Relaxed structures from a DFT study of Re on Ti's site at the I2 stacking fault on (0001) in Ti (P63/mmc)

They can include metastable forms and reference structures, such as a clean host or a free molecule. Learned potentials proposed many of the starting structures, and made any amorphous part.

A guest at one site (ReTi119), relaxed in r2SCAN:
120
Lattice="8.8077 -5.0851 0 0 10.1703 0 -1.468 -0.8475 23.2781" pbc="T T T"
Ti 5.89 -3.401 2.284
Ti 1.485 -0.858 2.284
Ti 7.321 -0.859 2.293
Ti 4.403 -0.827 2.292
Ti -0.001 1.715 2.284
Ti 2.917 1.684 2.285
Ti 5.89 1.684 2.292
Ti 1.485 4.226 2.292
Ti 7.322 4.227 2.284
Ti 4.404 4.258 2.292
Ti 0 6.801 2.284
Ti 2.917 6.77 2.293
Ti 4.405 -2.545 4.581
Ti 7.345 -2.547 4.618
Ti -0.001 -0.001 4.604
Ti 2.928 -0.005 4.619
Ti 5.87 -0.001 4.625
Ti 1.46 2.539 4.619
Ti 4.4 2.54 4.581
Ti 7.338 2.549 4.617
Ti -0.001 5.087 4.581
Ti 2.934 5.084 4.625
Ti 5.876 5.08 4.617
Ti 1.467 7.634 4.618
Ti 5.827 -3.367 6.922
Ti 4.386 -0.874 6.943
Ti 7.366 -0.849 6.941
Ti 2.975 1.718 6.923
Ti 5.855 1.719 6.94
Ti 1.436 4.235 6.943
Ti 4.416 4.211 6.94
Ti -0.002 6.73 6.922
Ti 2.948 6.803 6.941
Ti 1.403 -0.814 6.96
Ti -0.003 1.622 6.96
Ti 7.399 4.272 6.957
Ti 7.343 -2.539 9.247
Ti 7.333 2.548 9.246
Ti 5.873 5.077 9.246
Ti 1.473 7.629 9.247
Ti 4.412 -2.55 9.289
Re -0.003 -0.002 9.261
Ti 2.928 -0.008 9.25
Ti 5.869 0 9.254
Ti 1.457 2.54 9.25
Ti 4.39 2.535 9.288
Ti -0.002 5.096 9.289
Ti 2.935 5.083 9.254
Ti 7.361 -4.246 11.541
Ti 0.003 8.498 11.541
Ti 2.965 -1.71 11.629
Ti 5.906 -1.701 11.602
Ti 1.456 0.841 11.55
Ti 4.383 0.828 11.602
Ti 7.336 0.879 11.601
Ti 0.001 3.422 11.629
Ti 2.908 3.382 11.602
Ti 5.85 3.377 11.625
Ti 4.429 5.913 11.601
Ti 1.48 5.965 11.602
Ti 5.892 -3.399 13.923
Ti 1.463 -0.843 13.908
Ti 0.002 1.688 13.908
Ti 2.92 1.686 13.928
Ti 7.349 4.243 13.908
Ti 0.003 6.802 13.923
Ti 4.413 -0.853 13.953
Ti 7.344 -0.836 13.955
Ti 5.865 1.694 13.951
Ti 1.468 4.248 13.953
Ti 4.4 4.232 13.951
Ti 2.948 6.778 13.955
Ti 7.343 -4.234 16.268
Ti 2.931 -1.685 16.279
Ti 5.868 -1.699 16.274
Ti 1.463 0.845 16.269
Ti 4.409 0.848 16.275
Ti 7.344 0.854 16.274
Ti 0.006 3.381 16.279
Ti 2.939 3.394 16.275
Ti 5.876 3.392 16.279
Ti 1.463 5.931 16.274
Ti 4.411 5.933 16.274
Ti 0.005 8.476 16.268
Ti 5.874 -3.391 18.592
Ti 1.468 -0.847 18.592
Ti 4.404 -0.848 18.597
Ti 7.341 -0.848 18.586
Ti 0.001 1.694 18.592
Ti 2.935 1.694 18.581
Ti 5.872 1.696 18.596
Ti 1.468 4.238 18.597
Ti 4.405 4.237 18.596
Ti 7.342 4.239 18.581
Ti 0 6.782 18.592
Ti 2.936 6.781 18.586
Ti 7.34 -4.248 20.917
Ti 2.935 -1.705 20.921
Ti 5.881 -1.689 20.92
Ti 7.34 0.836 20.918
Ti 1.477 0.853 20.917
Ti 4.394 0.853 20.92
Ti -0.009 3.395 20.921
Ti 2.936 3.379 20.92
Ti 5.882 3.396 20.919
Ti 1.477 5.938 20.92
Ti 4.394 5.939 20.918
Ti -0.009 8.48 20.917
Ti 5.871 -3.39 23.232
Ti 1.468 -0.847 23.233
Ti 4.404 -0.848 23.236
Ti 0 1.695 23.233
Ti 5.871 1.695 23.232
Ti 1.467 4.238 23.236
Ti 4.403 4.237 23.232
Ti 0 6.78 23.232
Ti 7.339 -0.849 23.255
Ti 2.936 1.695 23.254
Ti 7.34 4.238 23.259
Ti 2.934 6.78 23.255

A guest at one site (ReTi119), relaxed in r2SCAN:
120
Lattice="8.8077 -5.0851 0 0 10.1703 0 -1.468 -0.8475 23.2781" pbc="T T T"
Ti 5.875 -3.398 2.303
Ti 7.339 -0.863 2.259
Ti 1.479 -0.846 2.311
Ti 4.405 -0.834 2.282
Ti 0.007 1.704 2.311
Ti 2.937 1.695 2.29
Ti 5.882 1.697 2.288
Ti 1.48 4.232 2.282
Ti 4.411 4.246 2.288
Ti 7.343 4.239 2.312
Ti -0.006 6.787 2.303
Ti 2.922 6.787 2.259
Ti 4.385 -2.534 4.575
Ti 7.334 -2.532 4.611
Ti 0.004 0.003 4.639
Ti 5.921 -0.021 4.566
Ti 4.369 2.522 4.574
Ti 7.316 2.532 4.635
Ti -0.001 5.065 4.575
Ti 2.942 5.138 4.566
Ti 5.851 5.07 4.635
Ti 1.475 7.618 4.611
Ti 2.982 0.048 4.655
Ti 1.533 2.558 4.655
Ti 5.805 -3.413 6.923
Ti 1.447 -0.893 6.911
Ti 4.433 -0.916 6.914
Ti 7.318 -0.818 6.937
Re 2.58 1.489 6.929
Ti 5.615 1.609 6.927
Ti -0.05 1.7 6.911
Ti 4.201 4.058 6.927
Ti 7.265 4.195 6.929
Ti 1.423 4.297 6.914
Ti -0.053 6.734 6.923
Ti 2.951 6.747 6.937
Ti 7.348 -2.548 9.25
Ti 0.029 0.017 9.199
Ti 2.987 0.032 9.177
Ti 7.318 2.523 9.226
Ti 1.521 2.571 9.177
Ti 5.844 5.076 9.226
Ti 1.467 7.637 9.25
Ti 4.42 -2.522 9.287
Ti 5.921 -0.016 9.298
Ti 4.419 2.551 9.315
Ti 0.026 5.089 9.287
Ti 2.947 5.136 9.298
Ti 7.356 -4.239 11.586
Ti 2.956 -1.68 11.586
Ti 5.902 -1.693 11.635
Ti 4.413 0.84 11.6
Ti 1.494 0.862 11.556
Ti 7.355 0.874 11.619
Ti 0.023 3.4 11.586
Ti 2.934 3.402 11.6
Ti 5.875 3.392 11.604
Ti 4.435 5.933 11.619
Ti 1.484 5.958 11.635
Ti 0.007 8.49 11.586
Ti 1.482 -0.84 13.922
Ti 4.413 -0.838 13.948
Ti 0.013 1.703 13.922
Ti 2.95 1.703 13.936
Ti 1.481 4.241 13.948
Ti 7.359 4.249 13.939
Ti 5.9 -3.396 13.952
Ti 7.372 -0.834 13.951
Ti 5.881 1.697 13.952
Ti 4.41 4.245 13.952
Ti 0.009 6.808 13.952
Ti 2.964 6.801 13.951
Ti 7.356 -4.23 16.279
Ti 2.944 -1.684 16.278
Ti 5.883 -1.687 16.274
Ti 1.479 0.854 16.263
Ti 4.416 0.856 16.282
Ti 7.353 0.855 16.284
Ti 0.014 3.392 16.278
Ti 2.949 3.396 16.282
Ti 5.887 3.399 16.272
Ti 1.48 5.938 16.274
Ti 4.417 5.941 16.284
Ti 0.015 8.485 16.279
Ti 5.883 -3.378 18.597
Ti 1.476 -0.833 18.594
Ti 4.42 -0.846 18.594
Ti 7.344 -0.846 18.594
Ti 0.016 1.695 18.594
Ti 2.936 1.695 18.592
Ti 5.881 1.709 18.597
Ti 4.42 4.239 18.597
Ti 7.343 4.239 18.594
Ti 1.477 4.251 18.594
Ti 0.016 6.784 18.597
Ti 2.939 6.783 18.594
Ti 7.347 -4.238 20.919
Ti 2.94 -1.692 20.916
Ti 5.881 -1.692 20.928
Ti 7.345 0.849 20.92
Ti 1.477 0.853 20.932
Ti 4.41 0.855 20.915
Ti 0.005 3.392 20.916
Ti 2.946 3.392 20.915
Ti 5.884 3.397 20.934
Ti 1.475 5.939 20.928
Ti 4.408 5.937 20.92
Ti 0.003 8.482 20.919
Ti 2.954 -3.383 23.242
Ti 5.878 -3.405 23.24
Ti 1.467 -0.86 23.243
Ti 4.399 -0.837 23.229
Ti -0.011 1.7 23.243
Ti 2.946 1.701 23.24
Ti 5.876 1.694 23.244
Ti -1.453 4.25 23.242
Ti 1.474 4.228 23.229
Ti 4.405 4.242 23.244
Ti -0.01 6.793 23.24
Ti -1.455 -0.84 23.258

A guest at one site (ReTi119), relaxed in r2SCAN:
120
Lattice="8.8077 -5.0851 0 0 10.1703 0 -1.468 -0.8475 23.2781" pbc="T T T"
Ti 5.823 -3.374 2.252
Ti 1.405 -0.867 2.336
Ti 4.403 -0.852 2.293
Ti 7.348 -0.866 2.264
Ti -0.049 1.65 2.336
Ti 2.915 1.683 2.326
Ti 5.89 1.702 2.319
Ti 1.464 4.239 2.293
Ti 4.419 4.25 2.319
Ti 7.369 4.254 2.26
Ti -0.011 6.73 2.252
Ti 2.924 6.796 2.264
Ti 4.408 -2.568 4.595
Ti 7.304 -2.506 4.596
Ti 2.983 -0.009 4.598
Ti 5.922 0.007 4.595
Re 0.343 0.198 4.595
Ti 1.484 2.588 4.598
Ti 4.451 2.57 4.594
Ti 7.497 2.679 4.594
Ti -0.02 5.102 4.595
Ti 2.967 5.125 4.595
Ti 6.069 5.153 4.594
Ti 1.482 7.579 4.596
Ti 1.395 -0.872 6.861
Ti 4.398 -0.859 6.917
Ti 7.346 -0.871 6.941
Ti -0.058 1.644 6.861
Ti 2.908 1.679 6.87
Ti 5.886 1.697 6.884
Ti 1.455 4.239 6.917
Ti 4.413 4.249 6.884
Ti 7.356 4.247 6.938
Ti 2.919 6.798 6.941
Ti 5.817 -3.377 6.954
Ti -0.016 6.726 6.954
Ti -0.012 -0.007 9.235
Ti 2.913 -0.011 9.237
Ti 5.877 0.001 9.242
Ti 1.447 2.528 9.237
Ti 4.386 2.532 9.215
Ti 2.94 5.089 9.242
Ti 7.34 -2.557 9.269
Ti 4.398 -2.532 9.284
Ti 7.321 2.53 9.256
Ti 0.006 5.075 9.284
Ti 5.851 5.076 9.256
Ti 1.456 7.635 9.269
Ti 7.331 -4.243 11.612
Ti 2.927 -1.687 11.613
Ti 5.872 -1.691 11.616
Ti 1.465 0.846 11.593
Ti 4.398 0.844 11.584
Ti 7.338 0.843 11.612
Ti 0.003 3.379 11.613
Ti 2.93 3.387 11.584
Ti 5.857 3.381 11.594
Ti 1.472 5.931 11.616
Ti 4.399 5.933 11.612
Ti -0.009 8.47 11.612
Ti 1.46 -0.847 13.946
Ti 4.4 -0.843 13.947
Ti -0.004 1.688 13.946
Ti 2.933 1.693 13.933
Ti 5.863 1.69 13.941
Ti 1.47 4.232 13.947
Ti 4.396 4.233 13.941
Ti 7.329 4.231 13.944
Ti 5.869 -3.392 13.951
Ti 7.341 -0.851 13.951
Ti -0.004 6.778 13.951
Ti 2.934 6.783 13.951
Ti 7.337 -4.243 16.283
Ti 2.931 -1.699 16.283
Ti 5.868 -1.696 16.282
Ti 1.468 0.848 16.279
Ti 4.395 0.848 16.28
Ti 7.334 0.843 16.28
Ti -0.006 3.387 16.283
Ti 2.932 3.383 16.28
Ti 5.869 3.389 16.278
Ti 1.465 5.93 16.282
Ti 4.397 5.929 16.28
Ti -0.007 8.476 16.283
Ti 5.868 -3.392 18.596
Ti 7.335 -0.853 18.599
Ti 1.462 -0.846 18.597
Ti 4.4 -0.85 18.598
Ti -0.001 1.689 18.597
Ti 2.927 1.69 18.605
Ti 5.863 1.692 18.593
Ti 1.464 4.236 18.598
Ti 4.397 4.232 18.593
Ti 7.332 4.233 18.606
Ti -0.004 6.778 18.596
Ti 2.929 6.779 18.599
Ti 7.339 -4.232 20.925
Ti 2.928 -1.688 20.924
Ti 5.857 -1.7 20.925
Ti 1.458 0.842 20.94
Ti 4.397 0.845 20.929
Ti 7.332 0.85 20.913
Ti 0.002 3.379 20.924
Ti 2.93 3.385 20.929
Ti 5.864 3.386 20.92
Ti 1.456 5.923 20.925
Ti 4.402 5.924 20.913
Ti 0.004 8.472 20.925
Ti 2.933 -3.38 23.22
Ti 5.868 -3.404 23.237
Ti 5.861 1.688 23.241
Ti -1.46 4.23 23.22
Ti 4.392 4.232 23.241
Ti -0.014 6.784 23.237
Ti 1.457 -0.858 23.262
Ti 4.399 -0.843 23.255
Ti -0.014 1.691 23.262
Ti 2.926 1.69 23.27
Ti 1.47 4.231 23.255
Ti 7.334 4.235 23.258

A guest at one site (ReTi119), relaxed in r2SCAN:
120
Lattice="8.8077 -5.0851 0 0 10.1703 0 -1.468 -0.8475 23.2781" pbc="T T T"
Ti 2.986 0.046 0.015
Ti 1.533 2.563 0.015
Ti 5.82 -3.394 2.28
Ti 1.449 -0.889 2.278
Ti 4.44 -0.884 2.279
Ti 7.34 -0.822 2.281
Re 2.592 1.496 2.278
Ti 5.675 1.629 2.28
Ti -0.045 1.699 2.278
Ti 4.249 4.1 2.28
Ti 7.3 4.215 2.28
Ti 1.454 4.287 2.279
Ti -0.029 6.737 2.28
Ti 2.958 6.767 2.281
Ti 2.984 0.04 4.534
Ti 1.527 2.564 4.534
Ti 4.399 -2.523 4.614
Ti 7.343 -2.54 4.581
Ti 0.022 0.013 4.552
Ti 5.919 -0.015 4.618
Ti 4.378 2.527 4.616
Ti 7.324 2.529 4.553
Ti 0.014 5.071 4.614
Ti 2.947 5.133 4.618
Ti 5.852 5.078 4.553
Ti 1.472 7.629 4.581
Ti 5.879 -3.398 6.908
Ti 7.337 -0.86 6.936
Ti 1.484 -0.846 6.902
Ti 4.406 -0.831 6.925
Ti 0.009 1.709 6.902
Ti 2.935 1.695 6.898
Ti 5.884 1.696 6.92
Ti 1.483 4.231 6.925
Ti 4.411 4.248 6.92
Ti 7.343 4.239 6.887
Ti -0.004 6.79 6.908
Ti 2.924 6.784 6.936
Ti 0.005 0.003 9.238
Ti 4.412 -2.544 9.256
Ti 7.346 -2.544 9.259
Ti 2.938 -0.004 9.258
Ti 5.877 0.006 9.271
Ti 1.466 2.546 9.258
Ti 4.407 2.545 9.262
Ti 7.345 2.547 9.254
Ti 0.003 5.093 9.256
Ti 2.944 5.087 9.271
Ti 5.878 5.087 9.254
Ti 1.47 7.634 9.259
Ti 7.35 -4.235 11.604
Ti 2.946 -1.691 11.609
Ti 5.878 -1.692 11.608
Ti 1.473 0.85 11.599
Ti 4.41 0.852 11.612
Ti 7.348 0.856 11.611
Ti 0.009 3.397 11.609
Ti 2.943 3.393 11.612
Ti 5.876 3.392 11.606
Ti 1.474 5.937 11.608
Ti 4.416 5.936 11.611
Ti 0.008 8.483 11.604
Ti 5.882 -3.383 13.95
Ti 1.475 -0.839 13.947
Ti 7.344 -0.844 13.949
Ti 0.011 1.697 13.947
Ti 2.937 1.695 13.948
Ti 7.343 4.24 13.946
Ti 0.011 6.785 13.95
Ti 2.941 6.782 13.949
Ti 4.415 -0.847 13.95
Ti 5.879 1.705 13.952
Ti 1.474 4.247 13.95
Ti 4.416 4.239 13.952
Ti 7.348 -4.239 16.282
Ti 2.941 -1.692 16.281
Ti 5.882 -1.692 16.287
Ti 7.346 0.849 16.284
Ti 1.477 0.853 16.293
Ti 4.411 0.855 16.28
Ti 0.005 3.393 16.281
Ti 2.946 3.393 16.28
Ti 5.884 3.397 16.294
Ti 1.475 5.94 16.287
Ti 4.409 5.937 16.284
Ti 0.003 8.483 16.282
Ti 5.881 -3.398 18.599
Ti 1.47 -0.854 18.6
Ti 4.406 -0.838 18.589
Ti 7.353 -0.836 18.603
Ti -0.004 1.7 18.6
Ti 2.946 1.701 18.597
Ti 5.879 1.699 18.605
Ti 1.477 4.235 18.589
Ti 4.411 4.241 18.605
Ti 7.352 4.245 18.617
Ti -0.003 6.792 18.599
Ti 2.952 6.786 18.603
Ti 7.352 -4.224 20.944
Ti 2.94 -1.678 20.92
Ti 5.874 -1.706 20.903
Ti 1.472 0.85 20.939
Ti 4.418 0.853 20.925
Ti 7.339 0.856 20.94
Ti 0.017 3.385 20.92
Ti 2.948 3.4 20.925
Ti 1.459 5.94 20.903
Ti 4.411 5.927 20.94
Ti 0.018 8.479 20.944
Ti 5.881 3.396 20.954
Ti 2.928 -3.37 23.218
Ti 5.874 -3.386 23.246
Ti 4.454 -0.863 23.208
Ti 2.906 1.678 23.217
Ti -1.455 4.221 23.218
Ti 1.479 4.289 23.208
Ti 0.005 6.78 23.246
Ti -1.447 -0.836 23.275
Ti 5.856 1.684 23.275
Ti 4.386 4.23 23.275

A guest at one site (ReTi119), relaxed in r2SCAN:
120
Lattice="8.8077 -5.0851 0 0 10.1703 0 -1.468 -0.8475 23.2781" pbc="T T T"
Ti 1.405 -0.869 2.223
Ti -0.05 1.651 2.223
Ti 2.914 1.683 2.237
Ti 5.89 1.703 2.238
Ti 4.42 4.25 2.238
Ti 5.822 -3.375 2.306
Ti 4.402 -0.852 2.268
Ti 7.348 -0.867 2.297
Ti 1.463 4.238 2.268
Ti 7.369 4.254 2.299
Ti -0.011 6.729 2.306
Ti 2.923 6.797 2.297
Ti 7.335 -2.559 4.593
Ti 4.401 -2.532 4.61
Ti -0.004 -0.002 4.572
Ti 2.924 -0.012 4.567
Ti 5.865 0.005 4.572
Ti 1.452 2.538 4.567
Ti 4.394 2.537 4.557
Ti 7.328 2.533 4.587
Ti 0.008 5.077 4.61
Ti 2.937 5.077 4.572
Ti 5.857 5.08 4.587
Ti 1.452 7.632 4.593
Ti 5.87 -3.399 6.93
Ti 1.474 -0.853 6.919
Ti 7.323 -0.854 6.92
Ti 4.395 -0.839 6.92
Ti -0.002 1.703 6.919
Ti 2.922 1.687 6.906
Ti 5.866 1.691 6.914
Ti 1.471 4.225 6.92
Ti 4.397 4.234 6.914
Ti 7.329 4.231 6.924
Ti -0.008 6.783 6.93
Ti 2.922 6.769 6.92
Ti -0.01 -0.006 9.249
Ti 4.394 2.537 9.25
Ti 4.395 -2.545 9.259
Ti 7.335 -2.547 9.264
Ti 2.928 -0.002 9.262
Ti 5.867 -0.003 9.26
Ti 1.462 2.537 9.262
Ti 7.331 2.538 9.264
Ti -0.007 5.079 9.259
Ti 2.931 5.083 9.26
Ti 5.863 5.08 9.264
Ti 1.462 7.625 9.264
Ti 7.337 -4.244 11.612
Ti 2.932 -1.699 11.614
Ti 5.866 -1.696 11.61
Ti 1.463 0.844 11.609
Ti 4.398 0.847 11.612
Ti 7.336 0.842 11.611
Ti -0.005 3.389 11.614
Ti 2.932 3.385 11.612
Ti 5.866 3.387 11.609
Ti 1.464 5.928 11.61
Ti 4.397 5.932 11.611
Ti -0.007 8.476 11.612
Ti 5.864 1.694 13.949
Ti 4.399 4.232 13.949
Ti 5.869 -3.391 13.951
Ti 4.402 -0.851 13.954
Ti 7.333 -0.853 13.952
Ti 1.461 -0.845 13.953
Ti -0.001 1.688 13.953
Ti 2.925 1.689 13.957
Ti 1.464 4.237 13.954
Ti 7.331 4.232 13.958
Ti -0.002 6.778 13.951
Ti 2.928 6.778 13.952
Ti 7.338 -4.234 16.288
Ti 2.928 -1.689 16.286
Ti 5.858 -1.699 16.288
Ti 1.459 0.842 16.304
Ti 4.396 0.845 16.291
Ti 7.331 0.849 16.274
Ti 0.001 3.38 16.286
Ti 2.93 3.384 16.291
Ti 5.864 3.386 16.285
Ti 1.457 5.923 16.288
Ti 4.401 5.925 16.274
Ti 0.002 8.472 16.288
Ti 5.867 -3.407 18.595
Ti 1.456 -0.86 18.62
Ti 7.349 -0.855 18.58
Ti 4.397 -0.842 18.615
Ti -0.017 1.691 18.62
Ti 2.928 1.69 18.631
Ti 5.861 1.685 18.599
Ti 1.469 4.228 18.615
Ti 4.39 4.234 18.599
Ti 7.335 4.235 18.617
Ti -0.017 6.785 18.595
Ti 2.934 6.792 18.58
Ti 2.933 -1.699 20.931
Ti 5.879 -1.716 20.9
Ti 7.328 0.797 20.891
Ti -0.005 3.39 20.931
Ti 5.899 3.406 20.898
Ti 1.453 5.949 20.9
Ti 4.354 5.948 20.891
Ti 7.288 -4.283 20.976
Ti 1.445 0.834 20.961
Ti 4.423 0.855 20.959
Ti 2.952 3.403 20.959
Ti -0.066 8.453 20.976
Ti 5.837 -3.355 23.235
Ti 1.512 -0.854 23.235
Ti 4.456 -0.844 23.235
Ti 7.317 -0.832 23.235
Re -1.122 -0.648 23.239
Ti 0.016 1.736 23.235
Ti 2.976 1.718 23.234
Ti 6.029 1.836 23.234
Ti 1.497 4.281 23.235
Ti 4.604 4.303 23.234
Ti 0.013 6.732 23.235
Ti 2.938 6.753 23.235
